Relaxed structures from a DFT study of a Si dangling bond (backed by two Si and one Ge) near the interface of HfO2/SiO2 on Si0.75Ge0.25(001) strained to Si

They can include metastable forms and reference structures, such as a clean host or a free molecule. Learned potentials proposed many of the starting structures, and made any amorphous part.

A periodic cell (Ge44H7Hf66O260Si200, net moment 1 μB), relaxed in HSE06:
577
Lattice="10.8885 10.8885 0 -10.8885 10.8885 0 1.0626 -0.3853 38.1647" pbc="T T T"
O -8.043 13.644 0.101
O 2.845 13.645 0.101
O -2.569 8.129 0.151
Si -1.41 9.266 0.214
Si -6.844 14.743 0.237
Si 4.045 14.743 0.237
O -2.569 19.017 0.152
Si -1.41 20.154 0.214
Si 1.597 1.741 0.34
Si 2 7.06 0.3
Si -6.818 9.388 0.293
Si 4.071 9.388 0.293
Si 1.597 12.63 0.34
Si 2 17.949 0.3
Si -3.681 6.981 0.414
Si -3.68 17.869 0.414
Si -1.753 3.562 0.506
Si -3.394 12.684 0.508
Si 7.495 12.684 0.508
Si -1.753 14.45 0.506
Si 0.249 8.137 1.513
Si 0.249 19.026 1.513
Si 3.062 5.5 1.646
Ge -5.299 8.18 1.643
Ge 5.589 8.18 1.643
Ge -8.061 10.941 1.557
Si -2.38 10.932 1.647
Ge 2.827 10.942 1.557
Si 8.509 10.932 1.647
Si -5.214 13.661 1.627
Si 5.675 13.661 1.627
Si 3.062 16.389 1.646
Ge -2.584 5.384 1.746
Ge -2.584 16.272 1.747
Ge 0.064 2.753 1.773
Ge 0.064 13.642 1.773
Si -6.593 12.257 2.945
Si 4.295 12.258 2.945
Ge 1.55 4.211 3.005
Si -1.074 6.783 2.962
Si -9.372 9.522 2.98
Si 1.516 9.523 2.98
Ge -3.874 9.611 2.983
Ge 7.014 9.611 2.983
Ge 1.55 15.1 3.005
Si -1.074 17.672 2.963
Si -3.978 4.093 3.145
Si -6.557 6.8 3.113
Si 4.332 6.8 3.112
Si -3.978 14.981 3.145
Si -1.124 1.288 3.179
Si -1.124 12.177 3.179
Ge -2.483 8.152 4.35
Ge -2.483 19.04 4.349
Si -2.545 2.713 4.428
Si 0.194 5.505 4.444
Si -7.979 8.198 4.373
Si 2.909 8.198 4.372
Si -5.28 10.929 4.384
Si 5.608 10.929 4.383
Ge -7.958 13.619 4.359
Si -2.545 13.601 4.428
Ge 2.931 13.62 4.359
Si 0.194 16.393 4.444
Si -5.244 5.473 4.521
Si 5.645 5.472 4.521
Si -10.633 10.842 4.477
Si 0.256 10.842 4.477
Si 1.585 1.366 5.806
Si -1.161 4.094 5.782
Si 4.255 4.102 5.785
Si -3.85 6.829 5.825
Si 7.039 6.828 5.825
Si 1.563 6.853 5.753
Si -6.608 9.547 5.771
Si -1.149 9.515 5.774
Si 4.28 9.546 5.769
Si -3.915 12.256 5.754
Si 1.586 12.254 5.805
Si 6.972 12.257 5.752
Si -1.161 14.982 5.782
Si 4.254 14.992 5.785
Si 1.563 17.742 5.754
Si -1.149 20.403 5.774
Ge -2.535 10.888 7.134
Ge 8.351 10.888 7.132
Ge -5.279 13.606 7.147
Ge 5.609 13.607 7.146
Si 0.205 2.731 7.16
Si -2.485 5.47 7.175
Ge 2.9 5.479 7.159
Ge 0.179 8.147 7.173
Si -5.234 8.194 7.166
Si 5.653 8.194 7.164
Si -7.928 10.929 7.169
Si 2.962 10.929 7.168
Si 0.206 13.62 7.159
Si -2.485 16.358 7.174
Ge 2.901 16.368 7.161
Ge 0.18 19.036 7.174
Si -1.157 1.367 8.517
Ge -3.897 4.12 8.544
Si 1.536 4.104 8.546
Si -6.574 6.817 8.539
Si 4.315 6.816 8.536
Ge -9.324 9.568 8.546
Ge 1.565 9.568 8.544
Si -1.154 12.256 8.519
Ge -3.896 15.008 8.544
Si 1.537 14.993 8.546
Si -1.169 6.797 8.597
Si -3.885 9.536 8.559
Si 7.003 9.536 8.557
Si -6.6 12.258 8.586
Si 4.289 12.258 8.584
Si -1.169 17.685 8.597
Si 2.94 2.792 9.898
Si 0.203 5.446 9.949
Si -5.265 5.471 9.944
Si 5.622 5.47 9.943
Si -2.533 8.184 9.94
Si 8.353 8.183 9.937
Si -5.202 10.915 9.934
Si 0.142 10.893 9.908
Si 5.686 10.915 9.932
Si 11.025 10.892 9.907
Ge -2.531 13.584 9.947
Ge 8.356 13.584 9.947
Si 2.942 13.681 9.896
Si 0.203 16.334 9.949
Ge -7.925 8.173 9.955
Ge 2.962 8.171 9.952
Si 1.54 1.397 11.121
Si 1.548 12.284 11.124
Si -1.191 4.113 11.279
Si -3.911 6.833 11.278
Si 1.558 6.804 11.324
Si 6.977 6.831 11.276
Si -1.196 9.543 11.344
Si 9.685 9.544 11.344
Si -6.518 9.56 11.288
Si 4.372 9.556 11.282
Si -1.189 15 11.28
Si 1.558 17.694 11.325
Si 4.3 4.113 11.352
Si -3.891 12.23 11.393
Si 6.996 12.229 11.394
Si 4.301 15.001 11.351
Ge 0.163 2.657 12.54
Ge -7.945 10.992 12.499
Ge 2.953 10.991 12.498
Ge 0.168 13.545 12.54
Ge -2.566 5.476 12.681
Si 2.972 5.534 12.702
Si 0.201 8.178 12.675
Ge 5.682 8.188 12.746
Ge -2.565 16.363 12.681
Si 2.972 16.421 12.701
Si 0.195 19.066 12.671
Ge -5.212 8.194 12.755
Si -2.55 10.865 12.792
Si 8.331 10.861 12.796
Si -5.234 13.621 12.755
Si 5.654 13.62 12.757
Ge 1.561 4.07 13.878
Si -9.259 9.59 13.863
Si 1.639 9.59 13.864
Ge 1.559 14.962 13.88
Si -1.154 6.845 14.065
Si -6.604 12.218 14.063
Si -1.122 12.204 14.058
Si 4.28 12.219 14.064
Si 9.763 12.203 14.057
Si -3.912 14.992 14.147
Si 6.977 14.993 14.147
Si -1.158 17.736 14.064
Si -6.659 6.909 14.185
Si 4.231 6.913 14.182
Ge -3.839 9.523 14.349
Ge 7.031 9.518 14.345
Si 2.634 2.495 15.226
Si 0.015 5.205 15.217
Si 2.632 13.386 15.226
Si 0.013 16.097 15.217
Si 0.54 0.173 15.289
Si -2.19 2.965 15.308
Si -7.649 8.763 15.334
Si 3.252 8.772 15.34
Si -5.85 10.395 15.331
Si 0.544 11.061 15.289
Si -2.19 13.854 15.307
Si -5.048 5.756 15.445
Si 5.838 5.755 15.444
Si 5.05 10.421 15.383
Si -2.634 7.822 15.628
Si 8.248 7.824 15.625
O 1.558 1.373 15.723
O 1.559 12.262 15.727
O -1.088 4.098 15.776
O -1.089 14.988 15.775
O -3.826 6.745 15.883
O 7.06 6.743 15.884
H 0.773 5.813 16.33
H 0.77 16.705 16.329
O 3.054 3.289 16.575
O -2.73 13.089 16.646
O 8.157 13.089 16.646
O 3.056 14.179 16.575
O 0.303 10.241 16.693
O 0.299 21.133 16.695
O 2.475 8.652 16.812
H 5.29 10.848 16.791
O 2.469 19.538 16.808
O 5.125 5.389 16.863
O 5.128 16.28 16.864
O -1.987 8.062 17.121
O -1.991 18.953 17.119
Si 1.278 9.363 17.667
Si 1.275 20.252 17.666
Si 2.585 3.376 18.116
Si -3.031 13.599 18.15
Si 2.585 14.267 18.116
O -4.423 14.42 18.062
O 6.466 14.42 18.064
O 1.066 3.978 18.23
O -0.844 5.91 18.167
Si 7.857 13.599 18.15
O 1.066 14.869 18.229
O -0.847 16.8 18.166
Si 5.311 4.64 18.271
Si 5.312 15.529 18.273
Si -1.094 7.497 18.36
O 0.335 8.252 18.366
Si -1.098 18.387 18.358
O 0.331 19.141 18.365
O -1.668 3.471 18.629
O -1.668 14.36 18.628
O -8.224 12.792 18.746
O 2.664 12.794 18.746
O 3.821 4.213 18.779
Si -0.389 4.484 18.803
O -8.928 10.264 18.822
O 1.961 10.266 18.822
O 3.821 15.104 18.779
Si -0.39 15.374 18.802
O -3.415 12.377 19.109
O 7.472 12.376 19.109
O -4.948 5.564 19.446
O 5.939 5.564 19.445
Si -8.835 11.638 19.675
Si 2.054 11.64 19.675
O -1.867 7.744 19.791
O -1.87 18.634 19.789
O 0.548 1.25 20.044
O 0.549 12.14 20.045
O -4.231 10.071 20.13
O 6.656 10.071 20.129
O -0.179 4.708 20.377
Si -3.364 11.43 20.403
Si 7.523 11.43 20.403
O -0.18 15.598 20.376
O -1.774 11.134 20.613
O 9.114 11.133 20.613
Si -4.517 5.182 20.962
O -7.975 11.46 21.023
O 2.915 11.461 21.023
Si -4.517 16.071 20.96
Si -0.509 1.019 21.215
O -3.077 4.527 21.245
Si -0.509 11.909 21.216
O -3.078 15.416 21.245
Si -1.698 7.98 21.387
Si -1.698 18.869 21.386
Hf -4.9 8.791 21.452
Hf 5.988 8.791 21.452
O -5.624 15.049 21.593
O 5.265 15.048 21.593
O -4.524 6.653 21.663
O 6.365 6.654 21.662
O 3.235 5.759 21.831
O -0.541 8.939 21.783
O -3.833 12.097 21.788
O 7.055 12.096 21.788
O 3.236 16.647 21.831
O -0.541 19.827 21.781
Hf -1.188 4.454 21.986
O -6.742 8.226 22.044
O 4.146 8.226 22.042
Hf -1.188 15.343 21.986
O -0.865 2.403 22.057
O -0.865 13.293 22.057
O -1.581 6.565 22.23
O -3.047 8.55 22.198
O 7.841 8.55 22.197
O -1.582 17.454 22.229
O 2.842 3.146 22.33
O 1.55 7.706 22.313
O 2.842 14.035 22.33
O 1.55 18.594 22.312
Si 3.875 4.369 22.354
Si 3.875 15.257 22.354
O 0.149 0.273 22.496
Si 3.009 7.188 22.533
O 0.15 11.162 22.496
Si 3.009 18.077 22.534
O -5.479 10.252 22.734
O 5.409 10.252 22.735
Hf -7.764 11.922 22.931
Hf 3.125 11.922 22.932
O 0.377 4.799 23.309
Hf 0.693 9.233 23.294
O 0.377 15.688 23.309
Hf 0.692 20.121 23.293
O -8.3 9.957 23.444
O 2.589 9.958 23.444
Hf -3.323 6.628 23.485
Hf -3.323 17.516 23.484
Hf -4.319 11.733 23.679
Hf 6.57 11.733 23.68
O -6.009 12.819 23.731
O 4.88 12.818 23.731
O 1.576 1.818 23.88
O 1.576 12.706 23.881
O 3.83 4.598 24.008
O -4.429 5.003 23.987
O 3.83 15.487 24.009
O -4.429 15.892 23.987
Hf -0.461 1.54 24.11
O -2.045 4.859 24.106
Hf -0.461 12.429 24.11
O -2.045 15.748 24.105
O 3.34 7.209 24.205
O -5.018 7.601 24.209
O 5.871 7.602 24.208
O -2.492 12.867 24.161
O 8.396 12.867 24.16
O 3.34 18.097 24.206
Hf 1.834 3.827 24.336
Hf -6.451 9.19 24.286
Hf 4.437 9.19 24.286
Hf 1.834 14.716 24.336
O 0.564 7.825 24.822
O 0.564 18.713 24.822
Hf -0.474 6.029 24.888
O -2.172 7.433 24.942
O -0.255 10.609 24.895
O 10.633 10.609 24.895
Hf -0.474 16.917 24.888
O -2.172 18.322 24.941
O -4.677 10.151 25.051
O 6.212 10.151 25.051
Hf 5.032 5.912 25.151
O -7.185 11.215 25.23
O 3.704 11.215 25.23
Hf -3.4 14.491 25.176
Hf 7.488 14.491 25.176
Hf 5.031 16.801 25.152
O 0.107 3.059 25.419
O 0.107 13.948 25.419
O 1.365 5.48 25.614
O 1.365 16.368 25.614
O -4.324 12.561 25.684
O 6.564 12.561 25.684
Hf -6.362 13.07 25.865
Hf 4.527 13.07 25.866
O 2.704 3.002 26.051
O 2.704 13.891 26.051
O -5.314 14.891 26.093
O 5.574 14.891 26.093
Hf 2.147 7.311 26.171
O -7.189 8.769 26.185
O 3.7 8.769 26.185
Hf 2.147 18.2 26.171
O -4.2 6.262 26.491
O 6.688 6.263 26.49
O 3.744 6.02 26.669
O -2.287 9.76 26.68
O 8.602 9.76 26.679
O 3.744 16.909 26.669
O -1.11 5.991 26.765
O -1.111 16.88 26.765
Hf -2.595 7.573 26.942
Hf 8.293 7.573 26.941
Hf -0.368 10.422 26.95
Hf 10.521 10.422 26.95
Hf -4.069 10.638 26.912
Hf 6.819 10.638 26.912
O 1.451 0.767 27.019
O 1.273 9.115 27.034
O 1.451 11.655 27.02
O 1.273 20.003 27.034
O -2.912 3.747 27.071
Hf -7.876 10.464 27.072
Hf 3.013 10.464 27.072
O -2.912 14.635 27.071
O -0.966 1.449 27.205
O -0.966 12.338 27.204
Hf 0.929 2.704 27.319
Hf 0.929 13.593 27.319
O -6.204 11.782 27.508
O 4.685 11.782 27.508
O -4.391 8.819 27.722
O 6.498 8.819 27.722
Hf -4.386 4.912 28.058
Hf -4.386 15.8 28.058
O 1.932 6.893 28.227
O -0.921 7.926 28.18
O 1.932 17.781 28.227
O -0.921 18.814 28.18
O -3.636 12.021 28.34
O 7.253 12.021 28.34
O -0.51 3.907 28.361
O -0.51 14.795 28.361
O 2.234 3.776 28.48
Hf -2.023 13.379 28.54
Hf 8.865 13.379 28.541
O 2.234 14.665 28.48
O -5.988 14.564 28.632
O 4.901 14.564 28.632
Hf 3.371 5.461 28.653
O -2.871 6.166 28.706
Hf 3.371 16.349 28.653
O -2.871 17.055 28.706
Hf -0.938 5.851 28.906
Hf -0.939 16.739 28.906
O -5.679 6.391 29.006
O 5.209 6.391 29.006
O -8.123 9.708 29.035
O 2.765 9.708 29.035
O -0.274 10.32 29.029
O 10.615 10.32 29.029
Hf 0.824 8.502 29.137
Hf 0.824 19.391 29.137
Hf -5.301 12.763 29.361
Hf 5.588 12.763 29.362
O 0.914 1.86 29.521
O 0.914 12.749 29.521
Hf -5.126 8.328 29.552
Hf 5.762 8.328 29.552
O -3.598 14.346 29.569
O 7.291 14.345 29.57
O -5.491 10.478 29.809
O 5.397 10.478 29.809
O -7.165 12.389 30.058
O 3.724 12.389 30.058
O 0.168 6.928 30.272
O 0.168 17.817 30.272
Hf 2.349 2.962 30.363
O -1.63 12.748 30.428
O 9.259 12.748 30.428
Hf 2.349 13.85 30.363
O 2.885 5.097 30.536
O -3.516 8.21 30.536
O 7.373 8.21 30.536
O 2.886 15.985 30.536
Hf -7.286 10.359 30.683
Hf 3.603 10.359 30.684
Hf -0.003 11.364 30.743
Hf 10.886 11.364 30.743
O -1.351 4.635 30.917
O -1.351 15.524 30.917
O 0.896 9.348 31.044
O 0.895 20.236 31.044
O -6.48 8.475 31.058
O 4.408 8.475 31.058
O -5.039 13.373 31.405
O 5.849 13.373 31.405
Hf -2.966 14.118 31.559
Hf 7.922 14.118 31.559
O 1.941 0.835 31.761
O 1.059 3.675 31.826
O 1.941 11.724 31.761
O 1.059 14.564 31.826
Si -0.31 4.482 32.13
Si -3.179 8.4 32.101
Si 7.71 8.4 32.102
Si -0.31 15.371 32.13
O 3.507 3.378 32.221
O -3.819 4.912 32.246
O 3.507 14.267 32.221
O -3.819 15.8 32.246
Hf 0.268 7.854 32.303
Hf 0.268 18.742 32.303
O 2.395 7.203 32.421
O -1.721 7.837 32.358
O -1.013 10.976 32.438
O 9.876 10.976 32.438
O 2.395 18.092 32.421
O -1.721 18.725 32.358
O -3.425 9.943 32.486
O 7.463 9.943 32.486
Hf 2.512 5.177 32.618
Hf 2.512 16.065 32.618
Si -6.064 13.477 32.673
Si 4.825 13.477 32.673
O 0.349 5.8 32.774
O -3.077 12.585 32.795
O 7.812 12.585 32.796
O 0.349 16.689 32.774
O -4.384 7.58 32.916
O 6.505 7.58 32.916
O -7.679 9.83 32.861
O 3.21 9.83 32.861
O -6.643 11.998 33.039
O 4.246 11.998 33.039
O 4.73 5.944 33.104
Hf -6.836 7.943 33.123
Hf 4.053 7.943 33.124
Si -2.48 11.127 33.089
Si 8.409 11.127 33.089
O 4.73 16.832 33.104
O -1.117 3.573 33.24
Si -8.15 11.352 33.15
Si 2.739 11.352 33.15
O -1.117 14.462 33.24
Si -4.511 5.931 33.252
Si 6.377 5.931 33.253
O -5.465 14.188 34.012
O 5.423 14.188 34.012
O 0.294 8.702 34.096
O 0.294 19.591 34.096
O 1.916 0.774 34.465
O 1.916 11.663 34.465
O 2.439 5.191 34.578
O 2.439 16.079 34.578
O -3.703 5.834 34.665
O -2.626 10.943 34.711
O 8.262 10.944 34.711
O -3.703 16.723 34.665
Si -0.907 3.418 34.898
Si -0.907 14.307 34.898
O 3.417 7.599 34.979
O 3.417 18.487 34.979
O 0.619 2.87 35.242
O 0.619 13.759 35.242
O -1.263 4.892 35.44
O -1.627 7.447 35.411
O -2.093 13.372 35.431
O 8.795 13.372 35.431
O -1.263 15.781 35.439
O -1.627 18.336 35.411
O 3.483 2.517 35.496
Si -0.133 8.122 35.529
O 3.483 13.406 35.496
Si -5.781 13.664 35.539
Si 5.107 13.664 35.539
Si -0.133 19.01 35.529
Si 1.953 1.941 35.599
Si -2.404 6.046 35.627
Si 2.441 6.438 35.6
Si 1.953 12.829 35.599
Si -2.404 16.934 35.627
Si 2.441 17.327 35.6
Si -3.085 12.114 35.722
Si 7.804 12.114 35.722
O -4.695 12.441 35.665
O 6.194 12.441 35.665
O 0.936 6.967 35.883
O 0.936 17.855 35.883
O -0.077 9.189 36.783
O -5.45 14.65 36.796
O 5.438 14.651 36.796
O -0.077 20.077 36.784
O 1.866 1.241 37.055
O 2.843 5.866 37.071
O -3.023 5.979 37.124
O 1.866 12.13 37.055
O 2.843 16.755 37.071
O -3.023 16.867 37.125
O -2.78 11.654 37.23
O 8.109 11.654 37.23
H -5.106 9.577 37.251
H 5.782 9.577 37.251
H -0.201 3.615 37.352
H -0.201 14.504 37.352
O -6.868 7.907 37.986
O 4.02 7.907 37.986
